Relaxed surfaces of MnB2 (P6/mmm)

Miller indices refer to the conventional cell with roughly a = 3.0 Å, c = 3.0 Å. A slab's termination, or an adsorbate's site, needn't be the most stable one. Unless it was free, the lattice is the bulk crystal's, which may come from another functional.

A (0001) slab (16 B and 8 Mn atoms, net moment 2.8 μB), relaxed in r2SCAN+rVV10:
24
Lattice="3.0018 0 0 0 5.1993 0 0 0 26.3106" pbc="T T F"
Mn 0 0 7.413
B 1.501 0.921 8.637
B 1.501 4.278 8.637
B 0 1.757 8.677
B 0 3.442 8.677
Mn 0 0 10.201
Mn 1.501 2.6 10.186
B 0 1.733 11.648
B 0 3.466 11.648
B 1.501 0.867 11.655
B 1.501 4.332 11.655
Mn 0 0 13.158
Mn 1.501 2.6 13.152
B 1.501 0.867 14.663
B 0 1.732 14.656
B 0 3.467 14.656
B 1.501 4.333 14.663
Mn 0 0 16.125
Mn 1.501 2.6 16.109
B 1.501 0.842 17.634
B 1.501 4.357 17.634
B 0 1.678 17.674
B 0 3.521 17.674
Mn 1.501 2.6 18.898

A (10-11) slab (24 B and 12 Mn atoms), relaxed in r2SCAN+rVV10:
36
Lattice="3.0018 0 0 0 7.9509 0 0 0 24.7695" pbc="T T F"
B 0 2.305 7.215
B 1.501 6.28 7.215
Mn 1.501 3.9 7.517
Mn 0 7.876 7.517
B 1.501 1.677 7.596
B 0 5.653 7.596
B 1.501 0.571 9.066
B 0 4.546 9.066
Mn 0 2.249 9.467
Mn 1.501 6.224 9.467
B 0 0.011 9.754
B 1.501 3.987 9.754
B 1.501 2.855 11.073
B 0 6.831 11.073
Mn 1.501 0.579 11.403
Mn 0 4.555 11.403
B 0 2.284 11.727
B 1.501 6.259 11.727
B 0 1.143 13.043
B 1.501 5.118 13.043
Mn 1.501 2.847 13.366
Mn 0 6.823 13.366
B 1.501 0.571 13.696
B 0 4.547 13.696
B 0 3.415 15.015
B 1.501 7.39 15.015
Mn 0 1.178 15.303
Mn 1.501 5.153 15.303
B 1.501 2.856 15.703
B 0 6.831 15.703
B 1.501 1.749 17.174
B 0 5.725 17.174
Mn 0 3.502 17.252
Mn 1.501 7.477 17.252
B 0 1.122 17.554
B 1.501 5.097 17.554

A (11-22) slab (40 B and 20 Mn atoms), relaxed in r2SCAN+rVV10:
60
Lattice="5.1993 0 0 0 8.4986 0 0 0 23.841" pbc="T T F"
B 0.83 0.075 7.214
B 4.369 0.075 7.214
Mn 0 2.082 7.238
B 0.83 4.325 7.214
B 4.369 4.325 7.214
Mn 0 6.332 7.239
B 1.737 3.192 8.075
B 3.462 3.192 8.075
B 1.737 7.441 8.075
B 3.462 7.441 8.075
Mn 2.6 1.036 8.174
Mn 2.6 5.286 8.174
B 0.877 2.143 9.257
B 4.322 2.143 9.257
Mn 0 4.237 9.34
B 0.877 6.393 9.257
B 4.322 6.393 9.257
Mn 0 8.486 9.34
B 1.733 1.075 10.312
B 3.466 1.075 10.312
Mn 2.6 3.198 10.298
B 1.733 5.325 10.312
B 3.466 5.325 10.312
Mn 2.6 7.447 10.298
B 0.867 0.015 11.394
B 4.332 0.015 11.394
Mn 0 2.135 11.413
B 0.867 4.265 11.394
B 4.332 4.265 11.394
Mn 0 6.384 11.413
Mn 2.6 1.079 12.428
B 1.732 3.198 12.447
B 3.467 3.198 12.447
Mn 2.6 5.329 12.428
B 1.732 7.448 12.447
B 3.467 7.448 12.447
Mn 0 0.016 13.543
B 0.867 2.138 13.529
B 4.333 2.138 13.529
Mn 0 4.266 13.543
B 0.867 6.388 13.529
B 4.333 6.388 13.529
Mn 2.6 3.226 14.501
Mn 2.6 7.475 14.501
B 1.723 1.071 14.584
B 3.477 1.071 14.584
B 1.723 5.32 14.584
B 3.477 5.32 14.584
Mn 0 2.178 15.667
Mn 0 6.427 15.667
B 0.863 0.022 15.766
B 4.337 0.022 15.766
B 0.863 4.272 15.765
B 4.337 4.272 15.765
Mn 2.6 1.132 16.603
B 1.77 3.138 16.627
B 3.43 3.138 16.627
Mn 2.6 5.381 16.602
B 1.77 7.388 16.627
B 3.43 7.388 16.627

A (22-41) slab (32 B and 16 Mn atoms), relaxed in r2SCAN+rVV10:
48
Lattice="5.1993 0 0 2.5996 6.1997 0 0 0 25.93" pbc="T T F"
Mn 5.204 2.981 7.671
B 2.605 5.962 7.713
B 3.445 4.454 7.885
B 6.964 4.454 7.885
Mn 5.205 5.819 8.301
B 0.875 1.092 8.487
B 4.335 1.092 8.487
Mn 2.605 2.564 8.951
B 4.334 4.071 9.359
B 6.076 4.071 9.359
Mn 2.605 5.459 9.821
B 1.734 0.741 10.015
B 3.476 0.741 10.015
Mn 5.205 2.199 10.398
B 1.738 3.648 10.791
B 3.472 3.648 10.791
Mn 5.205 5.124 11.171
B 0.874 0.39 11.507
B 4.336 0.39 11.507
Mn 2.605 1.826 11.841
B 4.338 3.291 12.243
B 6.072 3.291 12.243
Mn 2.605 4.749 12.62
B 1.737 0.007 12.97
B 3.474 0.007 12.97
Mn 5.205 1.465 13.32
B 1.738 2.923 13.697
B 3.472 2.923 13.697
Mn 5.205 4.388 14.099
B 3.474 5.824 14.433
B 6.936 5.824 14.433
Mn 2.605 1.09 14.769
B 4.338 2.565 15.149
B 6.072 2.565 15.149
Mn 2.605 4.015 15.542
B 4.334 5.473 15.925
B 6.076 5.473 15.925
Mn 5.205 0.755 16.119
B 1.734 2.142 16.581
B 3.477 2.142 16.581
Mn 5.205 3.649 16.989
B 3.476 5.122 17.453
B 6.935 5.122 17.453
Mn 2.605 0.395 17.639
B 0.846 1.759 18.055
B 4.365 1.759 18.055
B 5.206 0.251 18.227
Mn 2.606 3.233 18.269

A (20-23) slab (28 B and 14 Mn atoms, net moment 1.3 μB), relaxed in r2SCAN+rVV10 with the first 15 atoms held:
42
Lattice="3.0018 0 0 1.5009 9.8492 0 0 0 25.2616" pbc="T T F"
B 3.002 9.174 10.977
Mn 1.501 1.615 11.109
B 1.501 3.906 11.242
B 3.002 3.22 11.771
Mn 3.002 5.511 11.903
B 3.002 7.801 12.035
B 1.501 7.115 12.565
Mn 1.501 9.406 12.697
B 3.002 1.848 12.829
B 1.501 1.161 13.358
Mn 1.501 3.452 13.491
B 1.501 5.743 13.623
B 3.002 5.057 14.152
Mn 3.002 7.348 14.285
B 3.002 9.638 14.417
Mn 3.002 2.021 7.22
B 3.002 4.288 7.401
B 1.501 3.572 7.621
Mn 1.501 5.74 8.016
B 1.501 8.077 8.148
B 3.002 7.386 8.408
B 1.501 2.07 8.811
Mn 3.002 9.574 8.763
B 3.002 1.387 9.364
Mn 3.002 3.66 9.561
B 3.002 5.996 9.633
B 1.501 5.295 10.19
B 3.002 0.015 10.44
Mn 1.501 7.543 10.35
Mn 3.002 1.409 15.034
B 1.501 8.936 14.986
B 3.002 3.663 15.193
B 1.501 2.97 15.752
Mn 1.501 5.298 15.795
B 1.501 7.58 16.155
Mn 3.002 9.232 16.646
B 3.002 6.889 16.692
B 1.501 1.586 16.968
B 3.002 0.894 17.228
Mn 3.002 3.257 17.373
B 3.002 5.433 17.645
B 1.501 4.7 17.907

A (20-21) slab (20 B and 10 Mn atoms, net moment 0.2 μB), relaxed in r2SCAN+rVV10 with the first 10 atoms held:
30
Lattice="3.0018 0 0 1.5009 6.553 0 0 0 26.0127" pbc="T T F"
B 3.002 0.005 10.918
B 3.002 6.215 11.714
Mn 1.501 4.49 11.913
B 3.002 2.766 12.111
B 1.501 2.422 12.907
Mn 3.002 0.698 13.106
B 3.002 5.527 13.305
B 1.501 5.183 14.1
Mn 3.002 3.459 14.299
B 1.501 1.735 14.498
Mn 1.501 6.399 7.314
B 3.002 4.867 7.421
B 1.501 4.354 7.986
B 1.501 1.016 8.435
Mn 3.002 2.73 8.406
B 3.002 0.7 9.305
Mn 3.002 5.505 9.593
B 1.501 3.792 9.707
B 3.002 3.451 10.519
Mn 1.501 1.712 10.69
B 3.002 1.392 15.294
Mn 3.002 6.245 15.426
B 1.501 4.503 15.692
B 3.002 4.182 16.521
Mn 1.501 2.416 16.64
B 3.002 0.792 16.977
B 1.501 0.338 17.586
Mn 1.501 5.369 17.735
B 3.002 3.573 18.243
B 1.501 3.36 18.646

A (20-21) slab (40 B and 20 Mn atoms, net moment 1 μB), relaxed in r2SCAN+rVV10:
60
Lattice="3.0018 0 0 0 13.106 0 0 0 26.2116" pbc="T T F"
Mn 0 12.886 7.333
B 0 4.642 7.529
B 1.501 11.359 7.458
B 1.501 4.414 7.92
B 0 10.863 8.021
Mn 0 2.591 8.41
B 1.501 0.94 8.451
Mn 1.501 9.269 8.471
B 0 7.7 8.614
B 1.501 7.241 9.206
B 0 0.626 9.326
Mn 0 5.594 9.515
B 1.501 3.801 9.633
Mn 1.501 12.022 9.629
B 0 10.326 9.758
B 0 3.466 10.454
B 1.501 10 10.576
Mn 1.501 1.684 10.691
Mn 0 8.289 10.795
B 1.501 6.593 10.884
B 0 13.081 10.945
B 0 6.229 11.659
Mn 1.501 4.5 11.836
B 1.501 12.752 11.75
Mn 0 11.034 11.979
B 0 2.774 12.052
B 1.501 9.326 12.167
B 1.501 2.434 12.858
B 0 8.975 12.961
Mn 0 0.698 13.106
Mn 1.501 7.251 13.106
B 0 5.528 13.251
B 1.501 12.069 13.353
B 1.501 5.177 14.045
Mn 0 3.469 14.232
B 0 11.728 14.16
Mn 1.501 10.002 14.376
B 1.501 1.751 14.461
B 0 8.274 14.552
B 0 1.422 15.266
B 1.501 7.909 15.327
Mn 0 6.214 15.417
Mn 1.501 12.819 15.52
B 1.501 4.503 15.636
B 0 11.036 15.758
B 0 4.177 16.454
Mn 1.501 2.481 16.582
B 1.501 10.702 16.579
Mn 0 8.909 16.697
B 0 0.77 16.886
B 1.501 7.262 17.005
B 0 6.802 17.597
Mn 1.501 5.234 17.741
B 1.501 0.456 17.761
Mn 0 11.912 17.802
B 0 3.64 18.191
B 1.501 10.089 18.291
B 0 9.861 18.683
B 1.501 3.144 18.753
Mn 0 1.616 18.879

A (21-31) slab (44 B and 22 Mn atoms), relaxed in r2SCAN+rVV10:
66
Lattice="6.7227 0 0 2.6807 7.4759 0 0 0 23.9312" pbc="T T F"
B 2.6 2.565 7.276
B 7.303 6.303 7.276
Mn 4.661 3.732 7.435
Mn 9.363 7.47 7.435
B 1.998 1.098 7.464
B 6.7 4.836 7.464
B 5.419 1.693 8.088
B 3.398 5.431 8.088
B 4.635 0.181 8.211
B 2.614 3.919 8.212
Mn 7.352 2.783 8.315
Mn 5.331 6.521 8.315
B 1.343 0.72 9.005
B 6.045 4.458 9.006
Mn 3.369 1.791 9.214
Mn 8.07 5.529 9.214
B 5.388 2.877 9.334
B 3.367 6.615 9.334
B 2.011 3.501 9.914
B 6.713 7.239 9.914
Mn 6.05 0.831 10.12
Mn 4.029 4.569 10.12
B 1.346 1.94 10.254
B 6.047 5.678 10.254
B 4.711 2.527 10.883
B 2.69 6.265 10.883
Mn 6.725 3.633 11.045
Mn 4.704 7.371 11.045
B 4.041 0.959 11.18
B 2.02 4.697 11.18
B 0.678 1.566 11.813
B 5.38 5.304 11.813
Mn 2.691 2.651 11.966
Mn 7.393 6.389 11.966
B 4.704 3.735 12.118
B 2.683 7.473 12.118
B 3.362 0.605 12.751
B 8.064 4.343 12.751
Mn 5.38 1.668 12.887
Mn 3.359 5.406 12.887
B 7.394 2.775 13.048
B 5.373 6.513 13.048
B 4.037 3.362 13.678
B 8.738 7.1 13.678
Mn 1.353 0.733 13.811
Mn 6.055 4.471 13.811
B 3.371 1.8 14.017
B 8.073 5.538 14.017
B 6.717 2.424 14.597
B 4.696 6.162 14.597
Mn 2.014 3.51 14.717
Mn 6.715 7.248 14.717
B 6.06 0.844 14.926
B 4.039 4.581 14.926
Mn 4.753 2.519 15.616
Mn 2.732 6.256 15.616
B 2.769 1.383 15.72
B 7.47 5.121 15.72
B 6.686 3.609 15.843
B 4.665 7.347 15.843
B 5.405 0.466 16.467
Mn 0.721 1.57 16.497
B 3.384 4.203 16.467
Mn 5.423 5.308 16.497
B 2.782 2.736 16.656
B 7.483 6.475 16.655

A (10-12) slab (36 B and 18 Mn atoms, net moment 2.4 μB), relaxed in r2SCAN+rVV10 with the first 24 atoms held:
54
Lattice="3.0018 0 0 0 12.013 0 0 0 26.8633" pbc="T T F"
Mn 1.501 0.762 11.045
Mn 1.501 6.768 11.045
B 1.501 3.015 11.479
B 1.501 9.021 11.479
B 0 2.265 11.913
B 0 8.271 11.913
Mn 0 4.518 12.347
Mn 0 10.525 12.347
B 0 0.765 12.781
B 0 6.771 12.781
B 1.501 0.015 13.215
B 1.501 6.021 13.215
Mn 1.501 2.268 13.649
Mn 1.501 8.274 13.649
B 1.501 4.521 14.082
B 1.501 10.528 14.082
B 0 3.771 14.516
B 0 9.777 14.516
Mn 0 0.018 14.95
Mn 0 6.024 14.95
B 0 2.271 15.384
B 0 8.277 15.384
B 1.501 1.521 15.818
B 1.501 7.527 15.818
Mn 0 1.708 7.274
B 0 3.926 7.725
B 1.501 3.194 7.875
Mn 1.501 5.284 8.525
Mn 1.501 11.402 8.472
B 1.501 1.607 8.879
B 1.501 7.572 8.948
B 0 6.849 9.117
B 0 0.821 9.316
Mn 0 3.032 9.789
Mn 0 8.955 9.767
B 0 11.255 10.122
B 0 5.318 10.164
B 1.501 4.55 10.629
B 1.501 10.504 10.564
Mn 1.501 9.8 16.204
Mn 1.501 3.774 16.262
B 1.501 12.001 16.652
B 1.501 6.024 16.82
B 0 11.239 17.12
B 0 5.275 17.259
Mn 0 1.508 17.437
Mn 0 7.568 17.513
B 0 3.742 18.04
B 0 9.7 18.145
B 1.501 8.987 18.305
B 1.501 2.933 18.494
Mn 1.501 11.287 18.744
B 1.501 1.391 19.294
B 0 0.64 19.46

A (11-21) slab (32 B and 16 Mn atoms), relaxed in r2SCAN+rVV10:
48
Lattice="5.1993 0 0 0 6.7227 0 0 0 25.0237" pbc="T T F"
Mn 0 6.682 7.335
B 1.784 1.289 7.827
B 3.415 1.289 7.827
B 0.828 4.78 7.875
B 4.371 4.78 7.875
Mn 0 2.676 8.489
Mn 2.6 5.981 8.549
B 1.732 4 9.056
B 3.467 4 9.056
B 0.876 0.703 9.168
B 4.323 0.703 9.168
Mn 2.6 2.027 9.811
Mn 0 5.373 9.922
B 1.736 0.005 10.509
B 3.464 0.005 10.509
B 0.868 3.367 10.476
B 4.331 3.367 10.476
Mn 0 1.362 11.184
Mn 2.6 4.703 11.185
B 1.733 2.694 11.826
B 3.466 2.694 11.826
B 0.866 6.063 11.848
B 4.333 6.063 11.848
Mn 2.6 0.693 12.512
Mn 0 4.029 12.512
B 0.867 2.028 13.199
B 4.333 2.028 13.199
B 1.734 5.382 13.176
B 3.466 5.382 13.176
Mn 0 0.019 13.839
Mn 2.6 3.36 13.841
B 1.732 1.355 14.549
B 3.468 1.355 14.549
B 0.864 4.718 14.515
B 4.335 4.718 14.515
Mn 2.6 6.072 15.103
Mn 0 2.695 15.213
B 1.723 4.019 15.856
B 3.476 4.019 15.856
B 0.867 0.723 15.969
B 4.332 0.723 15.969
Mn 2.6 2.047 16.535
Mn 0 5.464 16.476
B 1.772 6.665 17.15
B 3.428 6.665 17.15
B 0.816 3.431 17.197
B 4.384 3.431 17.197
Mn 2.6 4.763 17.688
